Computed properties of CdCu2Br6 (P-31m)

CdCu2Br6 was derived from CdMn2Br6 (P-31m; itself a constructed crystal) by replacing Mn by Cu.

Method
Our DFT code relaxed the cell in rVV10, with our DFT code's soft PAW datasets, plane waves to 420 eV, Gaussian smearing of 0.1 eV. A copy was also relaxed with r2SCAN+rVV10 (our DFT code).

Computing times, on virtual CPUs of a shared AMD EPYC server
Method | k-points | One run
rVV10 (our DFT code) | 5×5×5 | 33 s on 1 CPU
r2SCAN+rVV10 (our DFT code) | 5×5×5 | 24 s on 2 CPUs
TM (VASP) | 5×5×5 | not given
PBEsol+DMFT (w2dynamics) | 6×6×6 | not given
One run is the wall time to compute the 9-atom cell from scratch, at fixed geometry with those k-points, plus any analysis of its bands, orbitals and charges, which differs between methods. DMFT's k-points and times are for primitive cells, which can have fewer atoms, and one run covers its bands and all the iterations of its loop.

A machine-learned potential finds that this structure, once disturbed, distorts and gains at least 18 meV per atom. rVV10 often misses the gap of magnetic compounds like this one. The formation energy's elemental references include the Br2 molecule. The density of states is a broadened average over interpolated bands, and can be 20% or more from the value at the Fermi level itself. Bulk CdCu2Br6 was computed with parallel spins. At its relaxed geometry under rVV10, the lower of two antiparallel starts ends about 25 meV per magnetic atom higher, and no other order was tried. The geometry comes from the rVV10 functional, which tends to make lattice constants too large, by up to about 3%.

Properties
Property | rVV10 | r2SCAN+rVV10
Formation energy (eV/atom) | −0.702 | −0.770
Spin moment per atom (μB) | 0.22 | 0.22
Volume per atom (Å³) | 25.91 | 25.21
Density of states at E_F (states/eV per atom) | 0.88 | 0.85

It has no band gap in rVV10, and the states at the Fermi level are mainly Br p and Cu d. Local-orbital LDA in the program SIESTA disagrees on the volume per atom, giving 23.16 Å³. The hybrid HSE06 in our DFT code has no result, as its electronic state failed the program's own checks. The hybrid HSE06 in the program VASP has no result, as it failed a test of convergence. Dynamical mean-field theory (PBEsol+DMFT in w2dynamics; U = 9.4 eV and J = 0.98 eV on Cu d; a static U of 3 eV on Br p) describes the paramagnet at 600 K. Such results depend on U and J, and some true Mott insulators stay metals. The paramagnet is a Fermi liquid. It has a mass enhancement of 1.0 and no large unscreened d moment.

Stability
At 0 K, rVV10 finds it unstable against strain.

Structure
The crystal is trigonal, P-31m (No. 162), with a = 6.686 Å, c = 6.022 Å. Its sites are Cu 2c (1/3, 2/3, 0); Br 6k (0, 0.3530, 0.249); Cd 1a (0, 0, 0).